Relaxed surfaces of Sr5F9S2Bi (P4mm)

Miller indices refer to the conventional cell with roughly a = 4.1 Å, c = 18.6 Å. A slab's termination, or an adsorbate's site, needn't be the most stable one. Unless it was free, the lattice is the bulk crystal's, which may come from another functional.

A (001) slab (1 Bi, 9 F, 2 S and 5 Sr atoms), relaxed in r2SCAN+rVV10 with the first 8 atoms held:
17
Lattice="4.0227 0 0 0 4.0227 0 0 0 31.7921" pbc="T T F"
F 2.011 0 12.758
F 0 2.011 12.758
Sr 2.011 2.011 14.22
F 2.011 0 15.672
F 0 2.011 15.672
Sr 0 0 17.133
F 2.011 0 18.576
F 0 2.011 18.576
F 0 0 7.729
Sr 2.011 2.011 8.456
F 2.011 0 9.868
F 0 2.011 9.868
Sr 0 0 11.3
Sr 2.011 2.011 20.026
S 0 0 21.209
Bi 0 0 23.669
S 2.011 2.011 23.914
